Relaxed structures from a DFT study of Ag on Zn's site at the coherent twin boundary on (111) in ZnSe (F-43m)

They can include metastable forms and reference structures, such as a clean host or a free molecule. Learned potentials proposed many of the starting structures, and made any amorphous part.

A guest at one site (AgSe120Zn119, charge -1), relaxed in r2SCAN:
240
Lattice="12.0207 -6.9402 0 0 13.8803 0 0 0 32.7394" pbc="T T T"
Se 6.011 -3.471 2.438
Se 10.018 -3.471 2.44
Se 0 0 2.44
Se 4.006 0 2.44
Se 8.014 0 2.431
Se 2.003 3.47 2.44
Se 6.01 3.47 2.438
Se 10.017 3.471 2.44
Se 0 6.941 2.438
Se 4.007 6.94 2.431
Se 8.014 6.94 2.44
Se 2.003 10.411 2.44
Zn 8.014 -4.627 3.266
Zn 2.003 -1.156 3.27
Zn 6.013 -1.156 3.26
Zn 10.015 -1.155 3.26
Zn 0 2.312 3.27
Zn 4.007 2.313 3.266
Zn 8.014 2.311 3.26
Zn 2.006 5.785 3.26
Zn 6.008 5.784 3.26
Zn 10.018 5.784 3.27
Zn 0 9.254 3.266
Zn 4.007 9.251 3.26
Se 8.015 -4.628 5.71
Se 2.005 -1.158 5.711
Se 6.018 -1.156 5.702
Se 10.013 -1.151 5.702
Se 0 2.315 5.711
Se 4.005 2.312 5.71
Se 8.011 2.306 5.702
Se 2.008 5.789 5.702
Se 6.003 5.784 5.702
Se 10.016 5.782 5.711
Se 4.01 9.247 5.702
Se 0 9.255 5.71
Zn 4.017 -2.319 6.525
Zn 8.017 -2.315 6.545
Zn 6.007 1.155 6.546
Zn 10.017 1.16 6.545
Zn 0 4.639 6.525
Zn 4.004 4.625 6.545
Zn 8.004 4.621 6.525
Zn 2.004 8.1 6.545
Zn 6.013 8.095 6.545
Zn 10.018 -5.784 6.554
Zn 2.003 1.156 6.554
Zn 0 11.567 6.554
Se 10.026 -5.789 8.996
Se 4.031 -2.328 8.963
Se 8.025 -2.318 8.994
Se 6.001 1.149 8.994
Se 1.994 1.151 8.996
Se 10.015 1.168 8.994
Se 3.995 4.622 8.994
Se 7.989 4.613 8.963
Se 0 4.655 8.963
Se 2.005 8.109 8.994
Se 6.019 8.089 8.994
Se 0 11.577 8.996
Zn 8.028 -4.636 9.827
Zn 2.032 -1.173 9.824
Zn 6.016 -1.167 9.819
Zn 10.023 -1.146 9.819
Zn 0 2.346 9.824
Zn 3.992 2.305 9.827
Zn 8.002 2.313 9.819
Zn 1.997 5.794 9.819
Zn 6.004 5.773 9.819
Zn 9.988 5.767 9.824
Zn 0 9.271 9.827
Zn 4.019 9.253 9.819
Se 2.11 -1.218 12.222
Se 0 2.437 12.222
Se 9.91 5.722 12.222
Se 8.027 -4.634 12.273
Se 6.039 -1.169 12.266
Se 10.013 -1.125 12.266
Se 3.994 2.306 12.273
Se 7.988 2.294 12.266
Se 2.007 5.815 12.266
Se 5.981 5.771 12.266
Se 4.032 9.234 12.266
Se 0 9.268 12.273
Zn 6.026 -3.479 13.077
Zn 10.035 -3.449 13.066
Ag 0 0 13.103
Zn 4.016 -0.027 13.066
Zn 8.014 0 13.085
Zn 1.985 3.491 13.066
Zn 5.994 3.461 13.077
Zn 9.989 3.475 13.066
Zn 4.007 6.94 13.085
Zn 8.004 6.913 13.066
Zn 0 6.959 13.077
Zn 2.031 10.415 13.066
Se 6.008 -3.469 15.54
Se 10.015 -3.476 15.536
Se 4.003 0.005 15.536
Se 8.014 0 15.546
Se 2.006 3.464 15.536
Se 6.012 3.471 15.54
Se 10.024 3.471 15.536
Se 0 6.938 15.54
Se 4.007 6.94 15.546
Se 8.018 6.945 15.536
Se 1.997 10.411 15.536
Se 0 0 15.692
Zn 3.997 -2.308 16.339
Zn 8.02 -2.319 16.345
Zn 6.002 1.154 16.346
Zn 10.019 1.164 16.346
Zn 0 4.616 16.339
Zn 4.001 4.621 16.346
Zn 8.023 4.632 16.339
Zn 2.001 8.105 16.346
Zn 6.018 8.094 16.346
Zn 10.028 -5.79 16.381
Zn 1.992 1.15 16.381
Zn 0 11.579 16.381
Se 4.003 -2.311 18.809
Se 8.009 -2.313 18.813
Se 6.013 1.161 18.813
Se 10.019 1.152 18.813
Se 0 4.622 18.809
Se 4.012 4.627 18.813
Se 8.018 4.629 18.809
Se 2.001 8.092 18.813
Se 6.007 8.101 18.813
Se 9.999 -5.773 18.851
Se 2.021 1.167 18.851
Se 0 11.546 18.851
Zn 8.002 -4.62 19.642
Zn 1.999 -1.155 19.628
Zn 6.005 -1.154 19.618
Zn 10.017 -1.163 19.618
Zn 0 2.309 19.628
Zn 4.019 2.32 19.642
Zn 8.018 2.316 19.618
Zn 2.003 5.778 19.618
Zn 6.015 5.786 19.618
Zn 10.021 5.785 19.628
Zn 0 9.239 19.641
Zn 4.002 9.256 19.618
Se 8.006 -4.622 22.101
Se 2.005 -1.158 22.094
Se 6.008 -1.155 22.083
Se 10.016 -1.159 22.083
Se 0 2.315 22.094
Se 4.015 2.318 22.101
Se 8.016 2.314 22.083
Se 2.004 5.781 22.083
Se 6.012 5.785 22.083
Se 10.016 5.782 22.094
Se 0 9.244 22.101
Se 4.004 9.254 22.083
Zn 6.002 -3.466 22.907
Zn 10.016 -3.47 22.905
Zn 0 0 22.905
Zn 4.007 0.001 22.905
Zn 8.014 0 22.899
Zn 2.004 3.47 22.905
Zn 6.018 3.474 22.907
Zn 10.018 3.469 22.905
Zn 0 6.931 22.907
Zn 4.007 6.94 22.899
Zn 8.013 6.941 22.905
Zn 2.003 10.409 22.905
Se 6.007 -3.469 25.372
Se 10.017 -3.47 25.371
Se 0 0 25.371
Se 4.007 0 25.371
Se 8.014 0 25.366
Se 2.004 3.47 25.371
Se 6.013 3.471 25.372
Se 10.017 3.469 25.371
Se 0 6.937 25.372
Se 4.007 6.94 25.366
Se 8.013 6.94 25.371
Se 2.003 10.409 25.371
Zn 8.012 -4.626 26.184
Zn 2.004 -1.157 26.186
Zn 6.011 -1.155 26.186
Zn 10.016 -1.157 26.186
Zn 0 2.313 26.186
Zn 4.008 2.314 26.184
Zn 8.015 2.312 26.186
Zn 2.005 5.783 26.186
Zn 6.01 5.785 26.186
Zn 10.017 5.783 26.186
Zn 0 9.252 26.184
Zn 4.006 9.252 26.186
Se 8.014 -4.627 28.639
Se 2.004 -1.157 28.64
Se 6.011 -1.157 28.64
Se 10.017 -1.157 28.64
Se 0 2.313 28.64
Se 4.007 2.313 28.639
Se 8.014 2.313 28.64
Se 2.004 5.784 28.64
Se 6.01 5.783 28.64
Se 10.017 5.783 28.64
Se 0 9.254 28.639
Se 4.007 9.253 28.64
Zn 10.017 -5.784 29.458
Zn 4.007 -2.314 29.458
Zn 8.014 -2.314 29.457
Zn 2.003 1.156 29.458
Zn 6.01 1.157 29.457
Zn 10.018 1.157 29.457
Zn 0 4.627 29.458
Zn 4.007 4.626 29.457
Zn 8.014 4.626 29.458
Zn 2.003 8.097 29.457
Zn 6.011 8.097 29.457
Zn 0 11.567 29.458
Se 10.017 -5.784 31.909
Se 4.007 -2.314 31.909
Se 8.014 -2.315 31.908
Se 2.003 1.156 31.909
Se 6.009 1.157 31.908
Se 10.018 1.158 31.908
Se 0 4.627 31.909
Se 4.006 4.625 31.908
Se 8.014 4.627 31.909
Se 2.003 8.098 31.908
Se 6.012 8.097 31.908
Se 0 11.567 31.909
Zn 6.011 -3.47 32.731
Zn 10.018 -3.471 32.732
Zn 0 0 32.733
Zn 4.006 0 32.732
Zn 8.014 0 32.725
Zn 2.003 3.47 32.732
Zn 6.01 3.47 32.731
Zn 10.017 3.47 32.732
Zn 0 6.94 32.731
Zn 4.007 6.94 32.725
Zn 8.014 6.94 32.732
Zn 2.003 10.411 32.732

A guest at one site (AgSe120Zn119, charge -1), relaxed in r2SCAN:
240
Lattice="12.0207 -6.9402 0 0 13.8803 0 0 0 32.7394" pbc="T T T"
Ag -0.001 0 0.001
Se 6.012 -3.471 2.441
Se 10.024 -3.471 2.438
Se 4.003 -0.005 2.438
Se 8.014 0 2.447
Se 1.998 3.469 2.438
Se 6.009 3.469 2.441
Se 10.015 3.476 2.438
Se 0 6.942 2.441
Se 4.007 6.94 2.447
Se 8.018 6.936 2.438
Se 2.006 10.416 2.438
Se 0 0 2.591
Zn 8.023 -4.632 3.241
Zn 6.003 -1.154 3.247
Zn 10.019 -1.165 3.247
Zn 3.998 2.308 3.241
Zn 8.02 2.319 3.247
Zn 2.002 5.775 3.247
Zn 6.019 5.786 3.247
Zn 0 9.264 3.241
Zn 4.001 9.259 3.247
Zn 1.993 -1.15 3.281
Zn 0 2.301 3.281
Zn 10.029 5.79 3.281
Se 8.018 -4.629 5.711
Se 6.014 -1.161 5.715
Se 10.02 -1.152 5.715
Se 4.004 2.311 5.711
Se 8.009 2.313 5.715
Se 2.002 5.788 5.715
Se 6.008 5.78 5.715
Se 0 9.258 5.711
Se 4.012 9.253 5.715
Se 2.022 -1.167 5.751
Se 0 2.334 5.751
Se 10 5.773 5.751
Zn 10.021 -5.785 6.534
Zn 4.019 -2.32 6.548
Zn 8.019 -2.315 6.525
Zn 2 1.155 6.534
Zn 6.007 1.154 6.525
Zn 10.017 1.162 6.525
Zn 0 4.64 6.548
Zn 4.003 4.625 6.525
Zn 8.003 4.62 6.548
Zn 2.005 8.102 6.525
Zn 6.015 8.094 6.525
Zn 0 11.572 6.534
Se 10.017 -5.783 9.006
Se 4.013 -2.317 9.013
Se 8.016 -2.314 8.996
Se 2.005 1.157 9.006
Se 6.009 1.155 8.996
Se 10.017 1.159 8.996
Se 0 4.634 9.014
Se 4.005 4.627 8.996
Se 8.008 4.623 9.014
Se 2.005 8.099 8.996
Se 6.012 8.095 8.996
Se 0 11.566 9.006
Zn 8.014 -4.626 9.812
Zn 2.005 -1.157 9.813
Zn 6.016 -1.156 9.815
Zn 10.015 -1.152 9.815
Zn 0 2.315 9.813
Zn 4.008 2.314 9.812
Zn 8.012 2.309 9.815
Zn 2.007 5.788 9.815
Zn 6.005 5.784 9.815
Zn 10.016 5.783 9.813
Zn 4.01 9.249 9.815
Zn 0 9.253 9.812
Se 8.013 -4.626 12.271
Se 2.004 -1.157 12.273
Se 6.012 -1.156 12.273
Se 10.016 -1.156 12.273
Se 0 2.314 12.273
Se 4.008 2.314 12.271
Se 8.014 2.312 12.273
Se 2.005 5.784 12.273
Se 6.009 5.784 12.273
Se 10.017 5.783 12.273
Se 0 9.252 12.271
Se 4.007 9.252 12.273
Zn 6.01 -3.47 13.085
Zn 10.017 -3.47 13.085
Zn 0 0 13.086
Zn 4.007 0 13.085
Zn 8.014 0 13.09
Zn 2.004 3.47 13.085
Zn 6.011 3.471 13.085
Zn 10.018 3.47 13.085
Zn 0 6.939 13.085
Zn 4.007 6.94 13.09
Zn 8.014 6.941 13.085
Zn 2.004 10.41 13.085
Se 6.01 -3.47 15.541
Se 10.017 -3.47 15.541
Se 0 0 15.542
Se 4.007 0 15.541
Se 8.014 0 15.544
Se 2.004 3.47 15.541
Se 6.011 3.47 15.541
Se 10.018 3.47 15.541
Se 0 6.94 15.541
Se 4.007 6.94 15.544
Se 8.014 6.94 15.541
Se 2.004 10.41 15.541
Zn 10.017 -5.783 16.359
Zn 4.007 -2.313 16.359
Zn 8.014 -2.314 16.359
Zn 2.004 1.157 16.359
Zn 6.01 1.157 16.359
Zn 10.018 1.157 16.359
Zn 0 4.626 16.359
Zn 4.007 4.626 16.359
Zn 8.014 4.627 16.359
Zn 2.003 8.097 16.359
Zn 6.011 8.097 16.359
Zn 0 11.567 16.359
Se 10.017 -5.783 18.81
Se 4.007 -2.313 18.81
Se 8.013 -2.314 18.81
Se 2.004 1.157 18.81
Se 6.01 1.157 18.81
Se 10.018 1.157 18.81
Se 0 4.627 18.81
Se 4.008 4.626 18.81
Se 8.014 4.627 18.81
Se 2.003 8.097 18.81
Se 6.011 8.098 18.81
Se 0 11.567 18.81
Zn 8.014 -4.627 19.634
Zn 2.003 -1.156 19.632
Zn 6.011 -1.156 19.631
Zn 10.016 -1.157 19.631
Zn 0 2.313 19.632
Zn 4.007 2.313 19.633
Zn 8.015 2.313 19.631
Zn 2.005 5.783 19.631
Zn 6.01 5.784 19.631
Zn 10.018 5.784 19.632
Zn 0 9.254 19.633
Zn 4.006 9.253 19.631
Se 8.012 -4.626 22.08
Se 2.003 -1.156 22.079
Se 6.011 -1.154 22.077
Se 10.015 -1.158 22.077
Se 0 2.312 22.079
Se 4.009 2.314 22.08
Se 8.016 2.312 22.077
Se 2.006 5.782 22.077
Se 6.01 5.786 22.077
Se 10.018 5.784 22.079
Se 0 9.252 22.08
Se 4.005 9.252 22.077
Zn 6.006 -3.468 22.905
Zn 10.018 -3.47 22.91
Zn 0 0 22.915
Zn 4.006 0 22.91
Zn 8.014 0 22.914
Zn 2.003 3.47 22.91
Zn 6.015 3.473 22.905
Zn 10.017 3.471 22.91
Zn 0 6.935 22.905
Zn 4.007 6.94 22.914
Zn 8.014 6.94 22.91
Zn 2.004 10.411 22.91
Se 5.998 -3.463 25.353
Se 10.017 -3.473 25.358
Se 0 0 25.362
Se 4.004 0.002 25.358
Se 8.014 0 25.365
Se 2.004 3.467 25.358
Se 6.023 3.477 25.353
Se 10.02 3.471 25.358
Se 0 6.925 25.353
Se 4.007 6.94 25.365
Se 8.016 6.942 25.358
Se 2.001 10.411 25.358
Zn 8.001 -4.619 26.173
Zn 2.002 -1.156 26.201
Zn 6.005 -1.152 26.194
Zn 10.016 -1.163 26.194
Zn 0 2.312 26.201
Zn 4.02 2.321 26.174
Zn 8.02 2.316 26.194
Zn 2.005 5.777 26.194
Zn 6.015 5.788 26.194
Zn 10.018 5.784 26.201
Zn 0 9.238 26.174
Zn 4.001 9.256 26.194
Se 7.99 -4.613 28.605
Se 1.995 -1.152 28.637
Se 10.016 -1.169 28.637
Se 6.001 -1.15 28.637
Se 0 2.304 28.637
Se 4.031 2.327 28.605
Se 8.025 2.318 28.637
Se 2.005 5.772 28.637
Se 6.02 5.791 28.637
Se 10.026 5.788 28.637
Se 0 9.226 28.605
Se 3.996 9.258 28.637
Zn 9.989 -5.767 29.463
Zn 3.992 -2.305 29.468
Zn 8.002 -2.313 29.459
Zn 10.023 1.146 29.459
Zn 2.032 1.173 29.463
Zn 6.016 1.167 29.459
Zn 0 4.609 29.468
Zn 4.019 4.627 29.459
Zn 8.029 4.635 29.468
Zn 1.998 8.087 29.459
Zn 6.004 8.107 29.459
Zn 0 11.534 29.463
Se 9.91 -5.721 31.861
Se 3.994 -2.306 31.915
Se 7.988 -2.294 31.907
Se 10.013 1.125 31.907
Se 2.11 1.218 31.862
Se 6.04 1.169 31.907
Se 0 4.612 31.915
Se 4.033 4.646 31.907
Se 8.027 4.634 31.915
Se 2.007 8.065 31.907
Se 5.981 8.109 31.907
Se 0 11.443 31.861
Zn 5.994 -3.461 32.718
Zn 9.99 -3.475 32.707
Zn 4.016 0.027 32.707
Zn 8.014 0 32.726
Zn 10.036 3.449 32.707
Zn 2.032 3.465 32.707
Zn 6.027 3.479 32.718
Zn 0 6.922 32.718
Zn 4.007 6.94 32.726
Zn 8.004 6.967 32.707
Zn 1.985 10.389 32.707
